Relaxed structures from a DFT study of interstitial H near the interface of Si3N4 on Si(001)

They can include metastable forms and reference structures, such as a clean host or a free molecule. Learned potentials proposed many of the starting structures, and made any amorphous part.

A periodic cell (H19N72Si163, net moment 1 μB), relaxed in r2SCAN:
254
Lattice="11.5491 0 0 0 11.5491 0 0.5542 0.4135 28.1478" pbc="T T T"
N 6.855 3.531 0.025
Si 6.56 8.95 0.035
N 11.397 5.027 0.088
N 6.559 10.639 0.118
H 0.104 5.99 0.271
N 4.034 3.935 0.464
N 4.156 0.222 0.565
Si 9.696 0.463 0.778
Si 9.915 4.557 0.97
Si 9.711 8.472 0.965
Si 2.475 3.459 1.141
Si 5.636 3.798 1.211
Si 2.549 11.519 1.231
Si 2.808 7.727 1.318
Si 5.643 11.414 1.406
Si 5.204 7.835 1.536
Si 9.949 2.363 2.198
Si 2.114 5.666 2.333
Si 9.757 6.39 2.366
Si 5.878 5.81 2.503
Si 9.603 10.223 2.458
Si 5.983 1.917 2.574
Si 2.154 9.639 2.567
Si 2.259 1.803 2.698
Si 5.706 9.678 2.923
Si 8.027 2.161 3.719
Si 0.171 6.055 3.686
Si 11.62 9.906 3.724
Si 0.177 2.13 3.755
Si 7.864 6.051 3.769
Si 3.955 5.774 3.878
Si 7.814 9.85 3.946
Si 4.136 1.931 4.053
Si 3.83 9.732 4.215
Si 0.144 4.086 5.067
Si 7.918 4.077 5.114
Si 0.122 7.956 5.086
Si 0.154 0.222 5.183
Si 7.886 0.27 5.221
Si 7.838 7.889 5.239
Si 4.04 3.934 5.297
Si 3.935 7.694 5.317
Si 3.998 0.12 5.491
Si 2.017 3.977 6.499
Si 9.82 4.055 6.513
Si 1.962 7.905 6.535
Si 9.799 7.863 6.545
Si 9.803 0.178 6.595
Si 6.011 4.025 6.563
Si 5.915 7.843 6.603
Si 2.005 0.2 6.683
Si 6.007 0.185 6.683
Si 1.69 5.939 7.695
Si 9.808 2.148 7.912
Si 9.811 5.949 7.928
Si 9.802 9.769 7.946
Si 2.035 2.15 7.987
Si 5.98 2.143 7.983
Si 6.046 5.931 7.95
Si 2.061 9.766 7.977
Si 5.976 9.757 7.978
H 3.082 6.017 8.546
Si 4.011 2.148 9.291
Si 7.914 2.149 9.32
Si 11.683 2.146 9.347
Si 7.919 5.953 9.324
Si 7.889 9.741 9.344
Si 4.022 9.771 9.303
Si 11.659 5.933 9.365
Si 11.712 9.748 9.35
Si 4.353 5.949 9.537
Si 4.023 0.181 10.599
Si 7.897 0.184 10.607
Si 11.721 0.174 10.63
Si 4.036 4.01 10.746
Si 11.73 4.05 10.746
Si 7.894 4.063 10.72
Si 7.886 7.826 10.749
Si 11.743 7.828 10.753
Si 4.063 7.897 10.767
Si 5.96 0.221 11.93
Si 2.111 0.202 11.961
Si 9.805 11.671 11.971
Si 2.118 4.079 12.111
Si 5.952 4.063 12.083
Si 9.811 4.067 12.097
Si 2.13 7.829 12.133
Si 9.812 7.787 12.115
Si 5.96 7.852 12.146
Si 5.912 2.108 13.344
Si 9.821 2.055 13.274
Si 2.09 9.857 13.34
Si 6.006 9.89 13.313
Si 2.16 2.098 13.362
Si 9.811 9.76 13.363
Si 2.154 5.931 13.613
Si 5.897 5.912 13.575
Si 9.816 5.917 13.597
Si 7.881 2.004 14.551
Si 11.741 2.02 14.601
Si 4.062 10.024 14.586
Si 7.891 9.744 14.703
Si 11.723 9.779 14.722
Si 4.041 2.189 14.801
Si 7.827 5.844 14.931
Si 11.774 5.925 14.995
Si 4.041 5.925 15.129
Si 4.134 8.22 15.984
Si 7.879 11.715 15.951
Si 11.657 11.725 16.03
Si 4.026 0.28 16.139
Si 7.883 3.738 16.084
Si 11.731 3.79 16.101
Si 7.786 7.864 16.159
Si 11.853 7.978 16.253
Si 4.008 3.804 16.579
H 9.631 9.79 17.145
Si 9.706 0.681 17.305
Si 9.812 3.153 17.289
Si 9.755 8.301 17.316
Si 2.37 8.681 17.404
Si 6.044 11.698 17.396
Si 2.005 11.788 17.41
Si 5.921 8.529 17.476
Si 6.185 3.217 17.645
Si 1.821 3.308 17.737
N 6.084 10.131 18.193
N 2.12 10.247 18.268
N 1.636 1.641 18.49
N 6.294 1.55 18.458
N 2.784 7.435 18.556
H 6.394 6.663 18.812
N 5.671 7.376 18.753
N 9.821 4.002 18.875
N 6.664 4.337 18.945
N 1.352 4.528 18.942
H 11.596 7.181 18.909
H 6.817 10.095 18.913
N 4.033 5.101 19.439
Si 4.193 6.834 19.415
Si 9.94 11.156 19.418
Si 1.367 7.333 19.548
N 11.142 9.889 19.455
Si 9.832 8.713 19.62
Si 8.241 4.068 19.67
Si 11.346 4.252 19.76
Si 1.255 10.148 19.8
Si 0.792 1.368 20.059
N 8.756 10.077 20.127
Si 6.431 1.685 20.216
Si 5.385 4.302 20.188
N 10.681 0.867 20.251
Si 2.485 4.893 20.266
H 10.059 1.65 20.425
N 7.839 2.619 20.611
N 1.646 8.732 20.558
N 5.119 2.704 20.697
N 0.516 2.928 20.658
N 1.759 6.331 20.824
N 1.603 11.535 20.813
H 4.01 10.254 20.87
N 9.304 7.758 20.988
H 6.137 8.66 21.036
N 8.405 5.049 21.085
N 4.171 7.172 21.191
N 10.964 5.07 21.27
N 6.003 0.56 21.502
Si 2.593 7.724 21.537
H 6.531 5.793 21.607
Si 8.357 9.213 21.601
N 5.796 5.099 21.669
Si 9.607 6.149 21.683
N 6.63 9.215 21.734
N 3.105 4.371 21.813
N 3.998 10.393 21.882
Si 11.259 3.489 22.044
Si 8.309 3.589 21.992
Si 4.895 1.795 22.151
Si 4.298 5.7 22.215
Si 2.664 11.471 22.233
Si 5.71 10.569 22.287
N 3.181 1.574 22.361
N 9.794 2.778 22.38
H 11.602 8.765 22.489
Si 2.514 3.104 22.834
H 11.031 11.571 22.796
N 11.315 7.97 23.049
N 2.42 8.077 23.122
N 0.83 3.038 23.215
N 8.972 9.536 23.231
N 9.297 6.413 23.418
N 7.997 3.804 23.704
N 5.448 2.033 23.81
Si 9.825 8.081 23.83
N 2.107 10.836 23.809
N 10.899 11.52 23.806
N 8.229 0.941 23.851
Si 9.112 2.411 23.9
N 4.225 5.943 23.917
Si 1.111 7.428 23.935
N 6.059 10.819 23.997
N 1.362 5.785 24.087
H 4.444 7.919 24.238
Si 9.235 11.078 24.173
Si 2.676 9.245 24.323
Si 6.593 0.878 24.435
N 3.087 3.526 24.374
H 0.6 5.27 24.519
Si 8.395 5.322 24.476
Si 2.829 5.2 24.743
N 4.31 8.817 24.692
Si 11.989 2.741 24.837
Si 0.805 11.537 24.771
N 7.046 6.297 24.883
Si 5.5 5.635 25.018
N 10.282 2.507 25.07
Si 4.472 2.792 25.065
N 1.411 8.43 25.331
Si 5.565 9.767 25.282
N 1.297 1.483 25.529
N 10.102 8.393 25.553
N 5.243 4.134 25.792
N 8.812 10.833 25.849
N 11.949 4.084 25.896
N 9.114 4.879 26.009
N 11.891 10.712 26.144
N 6.575 1.003 26.179
Si 10.309 3.719 26.248
N 3.927 1.727 26.308
N 6.986 8.837 26.276
Si 11.667 9.034 26.263
Si 8.822 9.222 26.348
Si 6.771 7.074 26.44
N 2.815 5.337 26.484
N 4.752 10.574 26.517
N 5.196 6.515 26.568
Si 2.308 1.715 26.935
Si 5.037 0.63 26.993
H 4.042 10.031 26.989
Si 8 11.937 27.019
Si 4.443 5.06 27.069
Si 1.416 4.575 27.155
H 10.275 3.26 27.633
Si 8.58 5.08 27.676
N 7.792 6.582 27.686
Si 11.996 11.078 27.822
N 9.028 1.343 27.873
N 2.057 3.18 27.932
H 2.982 8.324 28.035
N 11.602 9.248 28.029
N 2.037 11.883 27.99
H 7.747 2.975 28.113
H 8.388 7.311 28.069
N 8.841 8.998 28.057

A periodic cell (H19N72Si163, charge +1), relaxed in r2SCAN:
254
Lattice="11.5491 0 0 0 11.5491 0 0.5542 0.4135 28.1478" pbc="T T T"
N 6.866 3.534 0.027
Si 6.566 8.954 0.032
N 11.409 5.031 0.093
N 6.564 10.643 0.12
H 0.101 6.002 0.254
N 4.04 3.938 0.463
N 4.16 0.229 0.568
Si 9.719 0.464 0.788
Si 9.926 4.562 0.971
Si 9.721 8.476 0.964
Si 2.483 3.461 1.138
Si 5.643 3.801 1.207
Si 2.553 11.521 1.229
Si 2.812 7.724 1.312
Si 5.648 11.417 1.404
Si 5.207 7.837 1.529
Si 9.968 2.374 2.208
Si 2.123 5.664 2.331
Si 9.769 6.396 2.366
Si 5.882 5.813 2.495
Si 9.63 10.213 2.476
Si 5.992 1.918 2.568
Si 2.161 9.636 2.562
Si 2.267 1.806 2.698
Si 5.707 9.678 2.916
Si 8.036 2.164 3.712
Si 0.183 6.061 3.687
Si 0.2 2.149 3.778
Si 7.869 6.056 3.756
Si 0.099 9.886 3.754
Si 3.963 5.775 3.874
Si 7.815 9.852 3.932
Si 4.146 1.93 4.046
Si 3.833 9.734 4.208
Si 0.177 4.113 5.093
Si 7.919 4.082 5.099
Si 0.165 7.93 5.128
Si 0.163 0.225 5.182
Si 7.883 0.269 5.208
Si 7.838 7.894 5.22
Si 4.045 3.929 5.286
Si 3.944 7.7 5.306
Si 4.001 0.121 5.481
Si 2.058 4.034 6.541
Si 6.014 4.034 6.549
Si 9.819 4.063 6.494
Si 9.794 7.88 6.521
Si 9.799 0.167 6.577
Si 5.923 7.843 6.586
Si 2.017 7.852 6.602
Si 2.01 0.199 6.678
Si 6.007 0.182 6.672
Si 9.78 2.143 7.878
Si 2.053 5.929 7.939
Si 5.955 5.936 7.945
Si 9.768 5.968 7.889
Si 9.802 9.768 7.946
Si 5.969 2.146 7.962
Si 2.046 2.16 7.963
Si 2.068 9.768 7.97
Si 5.971 9.756 7.965
Si 4.005 2.14 9.286
Si 7.896 2.142 9.304
Si 11.671 2.086 9.288
Si 3.999 5.977 9.279
Si 7.87 5.959 9.303
Si 11.676 5.995 9.267
Si 7.881 9.739 9.332
Si 11.719 9.739 9.345
Si 4.021 9.774 9.297
Si 11.387 4.058 10.508
Si 4.026 0.18 10.592
Si 7.888 0.181 10.596
Si 11.71 0.16 10.636
Si 4.053 4.073 10.646
Si 7.847 4.066 10.691
Si 7.869 7.823 10.737
Si 4.023 7.855 10.701
Si 11.723 7.818 10.757
H 1.071 4.283 11.511
Si 2.113 0.193 11.947
Si 5.955 0.223 11.922
Si 9.79 11.665 11.965
Si 5.925 4.089 12.064
Si 9.716 4.071 12.118
Si 2.131 7.832 12.12
Si 5.923 7.834 12.105
Si 9.791 7.791 12.107
Si 2.428 4.079 12.321
Si 9.811 2.047 13.266
Si 5.894 2.121 13.318
Si 2.077 9.854 13.337
Si 5.983 9.875 13.281
Si 2.168 2.041 13.406
Si 9.798 9.76 13.361
Si 5.897 5.927 13.574
Si 9.815 5.935 13.598
Si 2.198 5.995 13.686
Si 7.864 2.021 14.537
Si 11.725 2.035 14.605
Si 4.055 10.029 14.576
Si 7.867 9.74 14.684
Si 11.711 9.783 14.718
Si 4.061 2.189 14.826
Si 7.828 5.85 14.933
Si 11.773 5.925 15.004
Si 4.08 5.954 15.179
Si 7.862 11.721 15.929
Si 4.15 8.251 16.003
Si 11.649 11.729 16.027
Si 7.881 3.745 16.082
Si 11.732 3.795 16.11
Si 4.031 0.271 16.151
Si 7.785 7.872 16.157
Si 11.851 7.988 16.253
Si 4.015 3.811 16.602
H 9.625 9.794 17.126
Si 9.692 0.683 17.294
Si 9.809 3.157 17.291
Si 9.754 8.308 17.317
Si 2.372 8.689 17.409
Si 6.053 11.702 17.406
Si 2 11.793 17.41
Si 5.935 8.543 17.493
Si 6.193 3.22 17.654
Si 1.823 3.312 17.745
N 6.111 10.141 18.205
N 2.114 10.254 18.265
N 1.637 1.645 18.485
N 6.303 1.556 18.458
N 2.782 7.438 18.552
N 5.671 7.378 18.75
H 6.397 6.669 18.819
N 9.821 4.005 18.872
N 6.668 4.343 18.945
N 1.353 4.533 18.94
H 11.598 7.185 18.901
H 6.842 10.11 18.929
N 4.034 5.104 19.433
Si 4.192 6.838 19.416
N 11.139 9.896 19.445
Si 9.935 11.16 19.415
Si 1.366 7.336 19.548
Si 9.83 8.719 19.623
Si 8.244 4.074 19.675
Si 11.347 4.256 19.762
Si 1.251 10.155 19.803
Si 0.793 1.373 20.06
N 8.754 10.082 20.126
N 10.678 0.879 20.23
Si 6.436 1.69 20.223
Si 5.386 4.306 20.191
Si 2.488 4.898 20.269
H 10.057 1.658 20.421
N 7.844 2.625 20.613
N 1.645 8.737 20.553
N 5.122 2.708 20.696
N 0.52 2.933 20.658
N 1.761 6.336 20.822
N 1.601 11.54 20.813
H 4.017 10.265 20.869
N 9.305 7.764 20.986
H 6.134 8.657 21.049
N 8.409 5.054 21.087
N 4.171 7.178 21.187
N 10.967 5.074 21.269
N 6.007 0.564 21.503
Si 2.594 7.731 21.537
H 6.536 5.799 21.607
Si 8.357 9.217 21.606
N 5.798 5.108 21.666
Si 9.611 6.155 21.685
N 6.632 9.219 21.738
N 3.11 4.377 21.813
N 4.001 10.399 21.882
Si 11.263 3.493 22.047
Si 8.315 3.594 21.996
Si 4.899 1.799 22.154
Si 4.302 5.708 22.217
Si 2.668 11.477 22.235
Si 5.713 10.574 22.292
N 3.185 1.579 22.359
N 9.799 2.781 22.38
H 11.607 8.78 22.502
Si 2.52 3.11 22.836
H 11.037 11.572 22.797
N 11.319 7.975 23.048
N 2.424 8.083 23.12
N 0.835 3.043 23.215
N 8.977 9.541 23.232
N 9.303 6.419 23.418
N 8.004 3.81 23.706
N 5.454 2.038 23.811
Si 9.83 8.085 23.832
N 2.111 10.841 23.808
N 10.904 11.525 23.807
N 8.234 0.946 23.852
Si 9.118 2.415 23.902
N 4.23 5.951 23.918
Si 1.115 7.432 23.935
N 6.064 10.826 24
N 1.368 5.789 24.086
H 4.449 7.924 24.241
Si 9.241 11.084 24.176
Si 2.681 9.25 24.323
Si 6.6 0.885 24.439
N 3.094 3.532 24.375
H 0.605 5.275 24.517
Si 8.401 5.328 24.477
Si 2.835 5.206 24.744
N 4.315 8.824 24.693
Si 11.995 2.746 24.838
Si 0.81 11.542 24.771
N 7.053 6.304 24.885
Si 5.506 5.642 25.019
N 10.288 2.511 25.072
Si 4.479 2.799 25.066
N 1.417 8.434 25.33
Si 5.57 9.773 25.285
N 1.303 1.488 25.53
N 10.108 8.398 25.556
N 5.25 4.141 25.792
N 11.955 4.088 25.898
N 8.822 10.841 25.854
N 9.122 4.887 26.011
N 11.897 10.716 26.144
N 6.586 1.011 26.184
Si 10.316 3.726 26.248
N 3.934 1.734 26.31
N 6.994 8.843 26.28
Si 11.674 9.038 26.262
Si 6.779 7.078 26.443
Si 8.831 9.229 26.351
N 2.821 5.342 26.485
N 4.761 10.581 26.521
N 5.203 6.522 26.571
Si 2.315 1.72 26.933
Si 5.045 0.637 26.994
H 4.042 10.042 26.986
Si 8.01 11.942 27.026
Si 4.449 5.066 27.068
Si 1.423 4.58 27.155
H 10.274 3.263 27.633
Si 8.589 5.086 27.677
N 7.798 6.587 27.692
Si 12.006 11.08 27.82
N 9.039 1.337 27.896
N 2.062 3.184 27.935
H 2.981 8.321 28.031
N 11.612 9.252 28.03
N 2.044 11.887 27.99
H 7.759 2.979 28.116
H 8.396 7.316 28.071
N 8.849 9.006 28.062

A periodic cell (H19N72Si163, charge -1), relaxed in r2SCAN:
254
Lattice="11.5491 0 0 0 11.5491 0 0.5542 0.4135 28.1478" pbc="T T T"
N 6.851 3.535 0.022
Si 6.559 8.953 0.042
N 11.389 5.03 0.079
N 6.555 10.642 0.114
H 0.118 5.981 0.294
N 4.032 3.937 0.46
N 4.153 0.221 0.56
Si 9.69 0.465 0.781
Si 9.913 4.559 0.973
Si 9.709 8.473 0.969
Si 2.473 3.464 1.142
Si 5.634 3.801 1.213
Si 2.545 11.521 1.231
Si 2.806 7.732 1.319
Si 5.64 11.417 1.406
Si 5.201 7.835 1.536
Si 9.947 2.366 2.199
Si 2.113 5.67 2.335
Si 9.758 6.393 2.368
Si 5.878 5.811 2.507
Si 9.602 10.227 2.457
Si 5.979 1.921 2.574
Si 2.149 9.643 2.564
Si 2.256 1.805 2.694
Si 5.705 9.678 2.92
Si 8.024 2.164 3.717
Si 0.171 6.055 3.692
Si 11.617 9.905 3.724
Si 0.176 2.131 3.753
Si 7.864 6.051 3.772
Si 3.953 5.775 3.881
Si 7.813 9.85 3.943
Si 4.131 1.935 4.051
Si 3.828 9.733 4.21
Si 0.149 4.085 5.074
Si 7.921 4.076 5.119
Si 0.128 7.955 5.095
Si 0.154 0.223 5.182
Si 7.886 0.27 5.219
Si 7.84 7.891 5.242
Si 4.039 3.934 5.302
Si 3.934 7.698 5.317
Si 3.996 0.122 5.486
Si 2.019 3.979 6.506
Si 9.826 4.053 6.515
Si 1.964 7.906 6.541
Si 9.802 7.858 6.548
Si 9.803 0.177 6.592
Si 6.011 4.029 6.564
Si 5.915 7.843 6.603
Si 2.003 0.2 6.68
Si 6.004 0.186 6.679
Si 1.678 5.948 7.691
Si 9.812 2.145 7.908
Si 9.815 5.944 7.93
Si 9.8 9.77 7.94
Si 2.043 2.148 7.985
Si 5.979 2.144 7.982
Si 6.04 5.932 7.95
Si 2.065 9.769 7.976
Si 5.974 9.758 7.976
H 3.071 6.007 8.562
Si 4.013 2.141 9.297
Si 7.918 2.148 9.318
Si 11.688 2.144 9.344
Si 7.913 5.957 9.324
Si 7.889 9.741 9.342
Si 11.712 9.746 9.347
Si 4.021 9.767 9.306
Si 11.658 5.933 9.369
Si 4.352 5.934 9.544
Si 4.029 0.173 10.605
Si 7.899 0.183 10.606
Si 11.725 0.172 10.63
Si 11.736 4.047 10.746
Si 7.896 4.062 10.719
Si 7.883 7.827 10.749
Si 4.043 4 10.754
Si 11.743 7.83 10.754
Si 4.063 7.89 10.765
Si 5.965 0.217 11.933
Si 2.115 0.198 11.963
Si 9.807 11.67 11.97
Si 2.121 4.074 12.11
Si 5.958 4.058 12.084
Si 9.815 4.064 12.091
Si 2.127 7.83 12.128
Si 5.958 7.848 12.14
Si 9.811 7.787 12.11
Si 5.918 2.105 13.348
Si 9.823 2.054 13.274
Si 2.095 9.853 13.342
Si 6.008 9.883 13.316
Si 2.164 2.095 13.364
Si 9.813 9.758 13.361
Si 2.155 5.931 13.607
Si 5.898 5.908 13.573
Si 9.818 5.916 13.59
Si 7.886 2 14.557
Si 11.743 2.019 14.602
Si 4.067 10.023 14.592
Si 7.894 9.74 14.705
Si 11.727 9.778 14.722
Si 4.044 2.186 14.804
Si 7.829 5.842 14.93
Si 11.774 5.924 14.992
Si 4.042 5.923 15.129
Si 4.137 8.215 15.986
Si 7.883 11.709 15.953
Si 11.66 11.722 16.029
Si 4.027 0.278 16.142
Si 7.884 3.738 16.084
Si 11.732 3.79 16.101
Si 7.788 7.861 16.161
Si 11.857 7.976 16.253
Si 4.009 3.804 16.576
H 9.631 9.79 17.163
Si 9.709 0.68 17.305
Si 9.813 3.15 17.288
Si 9.758 8.299 17.316
Si 2.372 8.683 17.402
Si 6.045 11.695 17.395
Si 2.007 11.788 17.41
Si 5.923 8.528 17.477
Si 6.184 3.217 17.64
Si 1.822 3.307 17.734
N 6.083 10.13 18.2
N 2.122 10.247 18.275
N 6.295 1.549 18.459
N 1.635 1.64 18.494
N 2.787 7.44 18.562
H 6.393 6.658 18.809
N 5.677 7.379 18.763
N 9.821 4.001 18.877
N 6.664 4.336 18.945
N 1.353 4.527 18.944
H 11.598 7.181 18.913
H 6.824 10.094 18.911
N 4.035 5.104 19.442
Si 4.196 6.838 19.417
Si 9.942 11.155 19.414
Si 1.37 7.335 19.549
N 11.143 9.888 19.462
Si 9.834 8.71 19.618
Si 8.241 4.067 19.669
Si 11.346 4.252 19.759
Si 1.256 10.148 19.802
Si 0.791 1.367 20.058
N 8.757 10.075 20.125
Si 6.43 1.685 20.212
Si 5.386 4.302 20.186
N 10.68 0.864 20.257
Si 2.486 4.895 20.264
H 10.058 1.648 20.421
N 7.838 2.619 20.613
N 1.646 8.733 20.563
N 5.118 2.705 20.696
N 0.513 2.927 20.658
N 1.76 6.332 20.826
N 1.601 11.535 20.817
H 4.008 10.253 20.87
N 9.305 7.758 20.99
H 6.143 8.671 21.021
N 8.404 5.048 21.085
N 4.171 7.172 21.195
N 10.964 5.071 21.271
N 6.002 0.56 21.5
Si 2.593 7.724 21.539
H 6.53 5.792 21.609
Si 8.358 9.213 21.598
N 5.795 5.098 21.669
Si 9.606 6.149 21.683
N 6.631 9.216 21.732
N 3.103 4.371 21.813
N 3.998 10.394 21.882
Si 11.258 3.49 22.043
Si 8.307 3.589 21.991
Si 4.895 1.795 22.149
Si 4.298 5.699 22.213
Si 2.663 11.472 22.233
Si 5.71 10.57 22.285
N 3.181 1.574 22.362
N 9.793 2.781 22.381
H 11.601 8.762 22.484
Si 2.513 3.105 22.833
H 11.03 11.572 22.794
N 11.315 7.972 23.051
N 2.419 8.077 23.124
N 0.829 3.039 23.214
N 8.97 9.536 23.229
N 9.296 6.413 23.418
N 7.995 3.805 23.704
N 8.227 0.942 23.849
N 5.447 2.034 23.808
Si 9.823 8.082 23.83
N 2.107 10.837 23.81
N 10.898 11.521 23.804
Si 9.11 2.412 23.9
N 4.223 5.943 23.916
Si 1.11 7.43 23.937
N 6.059 10.819 23.994
N 1.361 5.787 24.087
H 4.444 7.919 24.234
Si 9.234 11.078 24.172
Si 2.676 9.246 24.323
Si 6.591 0.879 24.434
N 3.086 3.527 24.373
H 0.599 5.272 24.521
Si 8.394 5.322 24.476
Si 2.828 5.201 24.743
N 4.311 8.818 24.689
Si 11.987 2.743 24.836
Si 0.804 11.538 24.771
N 7.044 6.297 24.88
Si 5.498 5.635 25.018
N 10.281 2.508 25.069
Si 4.471 2.793 25.064
N 1.41 8.432 25.332
Si 5.566 9.766 25.281
N 1.297 1.485 25.526
N 10.101 8.395 25.552
N 5.241 4.135 25.79
N 8.809 10.834 25.846
N 11.947 4.085 25.894
N 9.112 4.878 26.008
N 11.889 10.714 26.143
N 6.573 1.005 26.175
Si 10.308 3.719 26.249
N 3.926 1.727 26.304
N 6.984 8.838 26.269
Si 11.665 9.037 26.265
Si 8.819 9.223 26.348
Si 6.769 7.076 26.438
N 2.813 5.34 26.482
N 4.748 10.576 26.51
N 5.195 6.516 26.565
Si 2.307 1.717 26.934
Si 5.035 0.629 26.992
H 4.049 10.028 26.994
Si 7.998 11.939 27.018
Si 4.441 5.062 27.069
Si 1.414 4.577 27.154
H 10.277 3.258 27.633
Si 8.58 5.083 27.677
N 7.794 6.585 27.678
Si 11.992 11.082 27.824
N 9.028 1.345 27.865
N 2.058 3.183 27.927
H 2.983 8.329 28.034
N 11.599 9.251 28.027
N 2.035 11.886 27.986
H 7.743 2.98 28.111
H 8.384 7.314 28.069
N 8.839 9.001 28.055
